Relaxed structures from a DFT study of Be on Ru's site in Ru (P63/mmc)

They can include metastable forms and reference structures, such as a clean host or a free molecule. Learned potentials proposed many of the starting structures, and made any amorphous part.

A periodic cell (BeRu215), relaxed in r2SCAN:
216
Lattice="12.1703 -7.0265 0 0 -14.0531 0 0 0 -17.0541" pbc="T T T"
Ru 9.478 -19.511 -15.988
Ru 8.112 -17.175 -15.988
Ru 10.818 -17.19 -15.988
Ru 9.475 -14.851 -15.988
Ru 4.056 -14.834 -15.988
Ru 6.76 -14.833 -15.988
Be 0 -12.492 -15.988
Ru 2.693 -12.485 -15.988
Ru 5.389 -12.491 -15.988
Ru 8.114 -12.492 -15.988
Ru 10.818 -12.493 -15.988
Ru 1.352 -10.163 -15.988
Ru 4.058 -10.149 -15.988
Ru 6.762 -10.149 -15.988
Ru 9.476 -10.133 -15.988
Ru 0 -7.808 -15.988
Ru 2.695 -7.825 -15.988
Ru 5.41 -7.807 -15.988
Ru 8.114 -7.807 -15.988
Ru 10.83 -7.8 -15.988
Ru 1.352 -5.466 -15.988
Ru 4.057 -5.465 -15.988
Ru 6.781 -5.464 -15.988
Ru 0 -3.124 -15.988
Ru 2.694 -3.106 -15.988
Ru 5.408 -3.122 -15.988
Ru 1.34 -0.774 -15.988
Ru 10.839 -20.287 -13.856
Ru 9.467 -17.958 -13.861
Ru 2.705 -15.613 -13.858
Ru 5.409 -15.615 -13.856
Ru 8.114 -15.615 -13.856
Ru 10.82 -15.615 -13.858
Ru 1.331 -13.26 -13.856
Ru 4.055 -13.273 -13.858
Ru 6.759 -13.27 -13.859
Ru 9.465 -13.276 -13.859
Ru 0 -10.954 -13.856
Ru 2.703 -10.931 -13.861
Ru 5.409 -10.93 -13.856
Ru 8.117 -10.929 -13.859
Ru 10.818 -10.93 -13.856
Ru 1.351 -8.589 -13.858
Ru 4.056 -8.588 -13.856
Ru 6.761 -8.588 -13.856
Ru 9.466 -8.586 -13.858
Ru 0 -6.246 -13.856
Ru 2.705 -6.249 -13.859
Ru 5.412 -6.244 -13.859
Ru 8.115 -6.247 -13.858
Ru 1.352 -3.903 -13.856
Ru 4.054 -3.902 -13.859
Ru 6.762 -3.904 -13.856
Ru 0 -1.56 -13.861
Ru 8.115 -17.177 -11.728
Ru 10.82 -17.176 -11.726
Ru 1.353 -14.832 -11.726
Ru 4.056 -14.833 -11.728
Ru 6.761 -14.834 -11.725
Ru 9.466 -14.834 -11.725
Ru 0 -12.492 -11.738
Ru 2.704 -12.493 -11.726
Ru 5.408 -12.492 -11.725
Ru 8.114 -12.492 -11.727
Ru 10.818 -12.492 -11.725
Ru 4.055 -10.15 -11.728
Ru 1.351 -10.15 -11.726
Ru 6.762 -10.149 -11.725
Ru 9.466 -10.149 -11.725
Ru 0 -7.808 -11.728
Ru 2.704 -7.808 -11.725
Ru 5.409 -7.807 -11.725
Ru 8.114 -7.807 -11.728
Ru 10.817 -7.806 -11.726
Ru 1.352 -5.466 -11.725
Ru 4.057 -5.465 -11.727
Ru 6.762 -5.465 -11.725
Ru 9.467 -5.466 -11.726
Ru 0 -3.121 -11.728
Ru 2.704 -3.122 -11.725
Ru 5.409 -3.123 -11.725
Ru 9.468 -17.958 -9.602
Ru 5.409 -15.614 -9.593
Ru 8.114 -15.615 -9.594
Ru 10.817 -15.615 -9.593
Ru 1.351 -13.272 -9.596
Ru 4.057 -13.271 -9.593
Ru 6.761 -13.273 -9.593
Ru 9.467 -13.272 -9.593
Ru 0 -10.931 -9.596
Ru 2.703 -10.931 -9.602
Ru 5.408 -10.93 -9.594
Ru 8.113 -10.93 -9.593
Ru 10.818 -10.929 -9.594
Ru 1.353 -8.589 -9.593
Ru 4.056 -8.589 -9.594
Ru 6.762 -8.588 -9.593
Ru 9.467 -8.589 -9.593
Ru 0 -6.246 -9.593
Ru 2.704 -6.245 -9.593
Ru 5.409 -6.247 -9.593
Ru 8.114 -6.245 -9.593
Ru 10.819 -6.245 -9.596
Ru 1.352 -3.903 -9.594
Ru 4.058 -3.903 -9.593
Ru 6.762 -3.904 -9.594
Ru 0 -1.559 -9.602
Ru 2.704 -1.562 -9.593
Ru 8.117 -17.178 -7.461
Ru 10.819 -17.177 -7.461
Ru 4.057 -14.834 -7.461
Ru 6.761 -14.835 -7.461
Ru 9.466 -14.834 -7.461
Ru 0 -12.492 -7.461
Ru 2.703 -12.491 -7.461
Ru 5.408 -12.492 -7.461
Ru 8.114 -12.492 -7.461
Ru 10.819 -12.491 -7.461
Ru 1.352 -10.151 -7.461
Ru 4.054 -10.151 -7.461
Ru 6.76 -10.149 -7.461
Ru 9.466 -10.149 -7.461
Ru 0 -7.807 -7.461
Ru 2.704 -7.808 -7.461
Ru 5.409 -7.808 -7.461
Ru 8.113 -7.807 -7.461
Ru 10.819 -7.806 -7.461
Ru 1.352 -5.465 -7.461
Ru 4.057 -5.465 -7.461
Ru 6.762 -5.465 -7.461
Ru 9.467 -5.465 -7.461
Ru 0 -3.119 -7.461
Ru 2.704 -3.122 -7.461
Ru 5.41 -3.123 -7.461
Ru 1.352 -0.78 -7.461
Ru 9.468 -17.958 -5.32
Ru 5.409 -15.614 -5.33
Ru 8.114 -15.615 -5.329
Ru 10.817 -15.615 -5.33
Ru 1.351 -13.272 -5.326
Ru 4.057 -13.271 -5.33
Ru 6.761 -13.273 -5.329
Ru 9.467 -13.272 -5.329
Ru 0 -10.931 -5.326
Ru 2.703 -10.931 -5.32
Ru 5.408 -10.93 -5.329
Ru 8.113 -10.93 -5.329
Ru 10.818 -10.929 -5.329
Ru 1.353 -8.589 -5.33
Ru 4.056 -8.589 -5.329
Ru 6.762 -8.588 -5.33
Ru 9.467 -8.589 -5.33
Ru 0 -6.246 -5.33
Ru 2.704 -6.245 -5.329
Ru 5.409 -6.247 -5.329
Ru 8.114 -6.245 -5.33
Ru 10.819 -6.245 -5.326
Ru 1.352 -3.903 -5.329
Ru 4.058 -3.903 -5.329
Ru 6.762 -3.904 -5.329
Ru 0 -1.559 -5.32
Ru 2.704 -1.562 -5.33
Ru 8.115 -17.177 -3.194
Ru 10.82 -17.176 -3.196
Ru 1.353 -14.832 -3.196
Ru 4.056 -14.833 -3.195
Ru 6.761 -14.834 -3.197
Ru 9.466 -14.834 -3.197
Ru 0 -12.492 -3.184
Ru 2.704 -12.493 -3.196
Ru 5.408 -12.492 -3.197
Ru 8.114 -12.492 -3.196
Ru 10.818 -12.492 -3.197
Ru 4.055 -10.15 -3.194
Ru 1.351 -10.15 -3.196
Ru 6.762 -10.149 -3.197
Ru 9.466 -10.149 -3.197
Ru 0 -7.808 -3.195
Ru 2.704 -7.808 -3.197
Ru 5.409 -7.807 -3.197
Ru 8.114 -7.807 -3.195
Ru 10.817 -7.806 -3.196
Ru 1.352 -5.466 -3.197
Ru 4.057 -5.465 -3.196
Ru 6.762 -5.465 -3.197
Ru 9.467 -5.466 -3.196
Ru 0 -3.121 -3.194
Ru 2.704 -3.122 -3.197
Ru 5.409 -3.123 -3.197
Ru 10.839 -20.287 -1.066
Ru 9.467 -17.958 -1.062
Ru 2.705 -15.613 -1.064
Ru 5.409 -15.615 -1.066
Ru 8.114 -15.615 -1.067
Ru 10.82 -15.615 -1.064
Ru 1.331 -13.26 -1.066
Ru 4.055 -13.273 -1.064
Ru 6.759 -13.27 -1.063
Ru 9.465 -13.276 -1.063
Ru 0 -10.954 -1.066
Ru 2.703 -10.931 -1.062
Ru 5.409 -10.93 -1.067
Ru 8.117 -10.929 -1.063
Ru 10.818 -10.93 -1.067
Ru 1.351 -8.589 -1.064
Ru 4.056 -8.588 -1.067
Ru 6.761 -8.588 -1.066
Ru 9.466 -8.586 -1.064
Ru 0 -6.246 -1.066
Ru 2.705 -6.249 -1.063
Ru 5.412 -6.244 -1.063
Ru 8.115 -6.247 -1.064
Ru 1.352 -3.903 -1.067
Ru 4.054 -3.902 -1.063
Ru 6.762 -3.904 -1.067
Ru 0 -1.56 -1.062
